Relaxed structures: Im-3m Mo(110) on I4/m Ti5Te4(100)

16 cells of Mo(110) on 3 of Ti5Te4(100), with [1-11] along [01-1]; the film is strained by +2.8% and −1.3% in the plane and −0.6% along its normal. The learned potential PET-MAD placed the film on the substrate, for up to three pairs of terminations. DFT then relaxed up to 6 Å on each side of the interface, with the rest of the substrate held and the rest of the film rigid, and the same atoms of each slab alone.

The interface (Mo96Te36Ti45), relaxed in r2SCAN+rVV10:
177
Lattice="3.7376 10.152 0 -11.213 0 0 0 0 43.2" pbc="T T F"
Te -7.474 0.631 7.31
Te -3.737 0.631 7.31
Te 0.001 0.631 7.31
Ti -5.608 9.086 8.484
Ti -1.871 9.086 8.484
Ti 1.867 9.086 8.484
Ti -9.343 1.688 9.09
Ti -5.606 1.688 9.09
Ti -1.868 1.688 9.09
Te -7.474 7.308 9.55
Te -3.737 7.308 9.55
Te 0.001 7.308 9.55
Ti -11.21 0.004 10.236
Ti -7.472 0.004 10.236
Ti -3.735 0.004 10.236
Te -7.474 2.917 10.753
Te -3.737 2.917 10.753
Te 0.001 2.917 10.753
Ti -5.604 8.23 11.457
Ti -1.866 8.23 11.457
Ti 1.872 8.23 11.457
Ti -9.34 1.297 12.079
Ti -5.603 1.297 12.079
Ti -1.865 1.297 12.079
Te -5.608 5.666 12.457
Te -1.87 5.666 12.457
Te 1.867 5.666 12.457
Te -7.474 9.565 13.045
Te -3.736 9.565 13.045
Te 0.002 9.565 13.045
Ti -7.475 3.826 13.383
Ti -3.738 3.826 13.383
Ti 0 3.826 13.383
Ti -7.475 6.969 14.026
Ti -3.738 6.969 14.026
Ti 0 6.969 14.026
Te -9.344 2.238 14.686
Te -5.606 2.238 14.686
Te -1.869 2.238 14.686
Ti -5.606 5.076 15.276
Ti -1.869 5.076 15.276
Ti 1.869 5.076 15.276
Te -5.606 7.914 15.865
Te -1.869 7.914 15.865
Te 1.869 7.914 15.865
Ti -7.475 3.183 16.526
Ti -3.738 3.183 16.526
Ti 0 3.183 16.526
Ti -7.475 6.326 17.168
Ti -3.738 6.326 17.168
Ti 0 6.326 17.168
Te -7.498 0.624 17.539
Te -3.704 0.62 17.568
Te -0.003 0.641 17.557
Te -9.343 4.48 18.109
Te -5.606 4.468 18.093
Te -1.866 4.489 18.11
Ti -5.634 8.897 18.447
Ti -1.87 8.869 18.47
Ti 1.911 8.884 18.463
Ti -5.604 1.897 19.149
Ti -9.372 1.942 19.218
Ti -1.839 1.952 19.234
Te -7.457 7.251 19.735
Te -3.803 7.275 19.748
Te 0.063 7.267 19.752
Ti -7.595 0.092 20.296
Ti 0.002 0.097 20.338
Ti -3.636 0.095 20.353
Te -7.395 2.91 21.038
Te -3.784 2.943 21.028
Ti -1.875 8.523 21.165
Te -0.022 2.903 21.276
Ti 2.019 8.402 21.439
Ti -5.728 8.395 21.474
Ti -5.51 1.47 22.674
Ti -2.174 1.551 22.714
Ti -9.084 1.663 22.728
Te -0.026 9.321 22.933
Te -3.688 9.476 22.888
Te -7.472 9.893 22.987
Mo -3.469 3.149 24.911
Mo -0.669 3.147 24.916
Mo -6.3 3.169 24.937
Mo -9.112 3.199 25.047
Mo -8.122 5.684 25.047
Mo -5.334 5.657 25.036
Mo -2.506 5.679 25.035
Mo -1.636 8.215 25.013
Mo -1.561 0.612 25.112
Mo -4.343 0.692 25.08
Mo -7.183 0.752 25.114
Mo 0.274 5.683 25.052
Mo -4.458 8.148 25.099
Mo -7.214 8.166 25.052
Mo 1.226 8.18 25.072
Mo -9.926 0.659 25.168
Mo -1.606 4.425 27.139
Mo -8.13 1.91 27.244
Mo -5.336 1.923 27.203
Mo -2.526 1.916 27.191
Mo 0.262 1.909 27.212
Mo -7.205 4.433 27.182
Mo -4.407 4.421 27.151
Mo 1.192 4.44 27.181
Mo -6.257 6.93 27.211
Mo -3.45 6.943 27.177
Mo 2.163 6.947 27.206
Mo -0.651 6.969 27.154
Mo -5.319 9.476 27.235
Mo -2.504 9.501 27.205
Mo 0.288 9.505 27.227
Mo 3.091 9.472 27.253
Mo -10.002 0.626 29.428
Mo -7.189 0.622 29.418
Mo -4.385 0.626 29.411
Mo -1.591 0.628 29.421
Mo -9.066 3.152 29.421
Mo -6.253 3.163 29.417
Mo -3.455 3.166 29.404
Mo -0.659 3.161 29.414
Mo -8.134 5.686 29.413
Mo -5.321 5.691 29.407
Mo -2.522 5.695 29.396
Mo 0.27 5.693 29.403
Mo -7.201 8.228 29.422
Mo -4.391 8.229 29.413
Mo -1.593 8.227 29.401
Mo 1.203 8.229 29.417
Mo -8.131 1.889 31.628
Mo -5.327 1.889 31.628
Mo -2.524 1.889 31.628
Mo 0.279 1.889 31.628
Mo -7.196 4.427 31.628
Mo -4.393 4.427 31.628
Mo -1.59 4.427 31.628
Mo 1.213 4.427 31.628
Mo -6.262 6.965 31.628
Mo -3.459 6.965 31.628
Mo -0.655 6.965 31.628
Mo 2.148 6.965 31.628
Mo -5.327 9.503 31.628
Mo -2.524 9.503 31.628
Mo 0.279 9.503 31.628
Mo 3.082 9.503 31.628
Mo -9.995 0.619 33.844
Mo -7.192 0.619 33.844
Mo -4.389 0.619 33.844
Mo -1.586 0.619 33.844
Mo -9.061 3.157 33.844
Mo -6.258 3.157 33.844
Mo -3.454 3.157 33.844
Mo -0.651 3.157 33.844
Mo -8.127 5.695 33.844
Mo -5.323 5.695 33.844
Mo -2.52 5.695 33.844
Mo 0.283 5.695 33.844
Mo -7.192 8.233 33.844
Mo -4.389 8.233 33.844
Mo -1.586 8.233 33.844
Mo 1.218 8.233 33.844
Mo -8.127 1.889 35.938
Mo -5.323 1.889 35.938
Mo -2.52 1.889 35.938
Mo 0.283 1.889 35.938
Mo -7.192 4.427 35.938
Mo -4.389 4.427 35.938
Mo -1.586 4.427 35.938
Mo 1.218 4.427 35.938
Mo -6.258 6.965 35.938
Mo -3.454 6.965 35.938
Mo -0.651 6.965 35.938
Mo 2.152 6.965 35.938
Mo -5.323 9.503 35.938
Mo -2.52 9.503 35.938
Mo 0.283 9.503 35.938
Mo 3.087 9.503 35.938

The strained slab of Im-3m Mo(110) alone (Mo96), relaxed in r2SCAN+rVV10:
96
Lattice="3.7376 10.152 0 -11.213 0 0 0 0 24" pbc="T T F"
Mo -9.993 0.663 6.569
Mo -7.19 0.664 6.57
Mo -4.385 0.663 6.569
Mo -1.583 0.662 6.569
Mo -9.057 3.201 6.57
Mo -6.255 3.202 6.569
Mo -3.452 3.201 6.569
Mo -0.648 3.2 6.57
Mo -8.123 5.739 6.569
Mo -5.32 5.739 6.57
Mo -2.516 5.739 6.57
Mo 0.287 5.738 6.569
Mo -7.188 8.277 6.57
Mo -4.385 8.278 6.569
Mo -1.583 8.277 6.569
Mo 1.221 8.276 6.57
Mo -8.124 1.933 8.656
Mo -5.32 1.932 8.655
Mo -2.517 1.933 8.655
Mo 0.286 1.932 8.655
Mo -7.189 4.47 8.655
Mo -4.386 4.47 8.655
Mo -1.582 4.47 8.655
Mo 1.221 4.471 8.655
Mo -6.255 7.008 8.655
Mo -3.451 7.008 8.655
Mo -0.648 7.009 8.655
Mo 2.155 7.008 8.655
Mo -5.32 9.546 8.655
Mo -2.517 9.547 8.655
Mo 0.286 9.546 8.655
Mo 3.09 9.546 8.655
Mo -9.993 0.663 10.885
Mo -7.189 0.663 10.885
Mo -4.386 0.663 10.885
Mo -1.583 0.663 10.885
Mo -9.058 3.201 10.885
Mo -6.255 3.201 10.885
Mo -3.452 3.201 10.885
Mo -0.649 3.201 10.885
Mo -8.124 5.739 10.885
Mo -5.32 5.739 10.886
Mo -2.517 5.739 10.886
Mo 0.286 5.739 10.885
Mo -7.189 8.277 10.885
Mo -4.386 8.277 10.885
Mo -1.583 8.277 10.885
Mo 1.22 8.277 10.885
Mo -8.124 1.933 13.099
Mo -5.321 1.933 13.099
Mo -2.517 1.933 13.099
Mo 0.286 1.933 13.099
Mo -7.189 4.471 13.099
Mo -4.386 4.471 13.099
Mo -1.583 4.471 13.099
Mo 1.22 4.471 13.099
Mo -6.255 7.009 13.099
Mo -3.452 7.009 13.099
Mo -0.648 7.009 13.099
Mo 2.155 7.009 13.099
Mo -5.32 9.547 13.099
Mo -2.517 9.547 13.099
Mo 0.286 9.547 13.099
Mo 3.089 9.547 13.099
Mo -9.988 0.663 15.315
Mo -7.185 0.663 15.315
Mo -4.382 0.663 15.315
Mo -1.579 0.663 15.315
Mo -9.054 3.201 15.315
Mo -6.251 3.201 15.315
Mo -3.448 3.201 15.315
Mo -0.644 3.201 15.315
Mo -8.12 5.739 15.315
Mo -5.316 5.739 15.315
Mo -2.513 5.739 15.315
Mo 0.29 5.739 15.315
Mo -7.185 8.277 15.315
Mo -4.382 8.277 15.315
Mo -1.579 8.277 15.315
Mo 1.225 8.277 15.315
Mo -8.12 1.933 17.409
Mo -5.316 1.933 17.409
Mo -2.513 1.933 17.409
Mo 0.29 1.933 17.409
Mo -7.185 4.471 17.409
Mo -4.382 4.471 17.409
Mo -1.579 4.471 17.409
Mo 1.225 4.471 17.409
Mo -6.251 7.009 17.409
Mo -3.447 7.009 17.409
Mo -0.644 7.009 17.409
Mo 2.159 7.009 17.409
Mo -5.316 9.547 17.409
Mo -2.513 9.547 17.409
Mo 0.29 9.547 17.409
Mo 3.093 9.547 17.409
